Relaxed surfaces of FSnLa (P4/nmm)

Miller indices refer to the conventional cell with roughly a = 4.3 Å, c = 7.8 Å. A slab's termination, or an adsorbate's site, needn't be the most stable one. Unless it was free, the lattice is the bulk crystal's, which may come from another functional.

A (101) slab (8 F, 8 La and 8 Sn atoms), relaxed in r2SCAN:
24
Lattice="4.3607 0 0 0 9.0575 0 0 0 29.0172" pbc="T T F"
Sn 1.09 4.117 7.76
F 3.271 8.682 8.21
La 1.09 0.932 8.591
La 3.271 6.344 9.08
Sn 3.271 3.208 9.611
F 1.09 7.511 9.813
F 3.271 6.505 11.597
Sn 1.09 1.913 11.686
La 1.09 7.766 12.417
La 3.271 4.124 12.791
Sn 3.271 0.926 13.471
F 1.09 5.389 13.529
F 3.271 4.328 15.489
Sn 1.09 8.791 15.546
La 1.09 5.593 16.227
La 3.271 1.951 16.6
Sn 3.271 7.804 17.331
F 1.09 3.212 17.42
F 3.271 2.206 19.204
Sn 1.09 6.509 19.407
La 1.09 3.373 19.937
La 3.271 8.785 20.426
F 1.09 1.035 20.807
Sn 3.271 5.6 21.257

A (111) slab (20 F, 20 La and 20 Sn atoms), relaxed in r2SCAN with the first 28 atoms held:
60
Lattice="9.0575 0 0 -4.199 11.5973 0 0 0 30.0115" pbc="T T F"
F 5.383 0.309 12.131
F 4.334 3.209 12.131
F 3.284 6.108 12.131
F 2.234 9.007 12.131
La 1.984 3.998 13.032
La -0.115 9.796 13.032
Sn -0.195 1.569 13.569
Sn -1.245 4.468 13.569
Sn -2.295 7.368 13.569
Sn -3.344 10.267 13.569
La 5.633 2.04 14.105
La 3.534 7.838 14.105
F 3.284 2.829 15.006
F 2.234 5.728 15.006
F 1.184 8.627 15.006
F 0.135 11.527 15.006
La 1.984 0.718 15.906
La -0.115 6.517 15.906
Sn 7.813 1.189 16.443
Sn 6.763 4.088 16.443
Sn 5.713 6.988 16.443
Sn 4.663 9.887 16.443
La 3.534 4.559 16.98
La 1.434 10.357 16.98
F 2.234 2.449 17.88
F 1.184 5.348 17.88
F 0.135 8.247 17.88
F -0.915 11.147 17.88
Sn 1.108 0.295 8.2
La 7.933 2.711 8.614
La 5.577 8.738 8.63
Sn 2.018 4.149 9.111
F 5.663 3.438 9.412
F 6.37 0.944 9.524
F 4.416 6.807 9.537
F 3.334 9.177 9.547
La 3.988 1.635 10.027
La 2.036 7.187 10.276
Sn -1.137 7.777 10.525
Sn 0.899 1.899 10.818
Sn -0.279 4.939 10.767
Sn -2.209 10.675 10.764
La 5.507 5.248 11.049
La 3.489 11.141 11.061
La -0.071 3.214 18.95
La -2.088 9.107 18.962
Sn 6.718 0.859 19.193
Sn 5.627 3.68 19.248
Sn 3.698 9.416 19.244
Sn 4.556 6.578 19.486
La 1.383 7.168 19.735
La 3.629 1.123 19.984
F 1.248 1.814 20.488
F 0.084 5.178 20.464
F -0.998 7.549 20.474
F -2.244 10.917 20.599
Sn 1.401 10.207 20.901
La 8.742 0.047 21.397
La 6.899 5.617 21.382
Sn 6.51 2.463 21.811

A (100) slab (8 F, 8 La and 8 Sn atoms), relaxed in r2SCAN:
24
Lattice="4.3607 0 0 0 7.9386 0 0 0 30.9026" pbc="T T F"
Sn 3.271 3.971 7.663
La 1.09 6.596 7.941
F 3.271 7.674 8.309
Sn 1.09 4.102 9.753
La 3.271 1.647 9.937
F 1.09 0.139 10.053
La 1.09 6.506 12.142
Sn 3.271 4.014 12.235
F 3.271 7.934 12.199
Sn 1.09 4.004 14.275
F 1.09 0.032 14.359
La 3.271 1.512 14.369
La 1.09 6.427 16.534
F 3.271 7.906 16.544
Sn 3.271 3.935 16.628
F 1.09 0.004 18.704
Sn 1.09 3.925 18.667
La 3.271 1.433 18.76
F 3.271 7.8 20.85
La 1.09 6.292 20.966
Sn 3.271 3.836 21.149
F 1.09 0.264 22.594
La 3.271 1.342 22.961
Sn 1.09 3.968 23.239
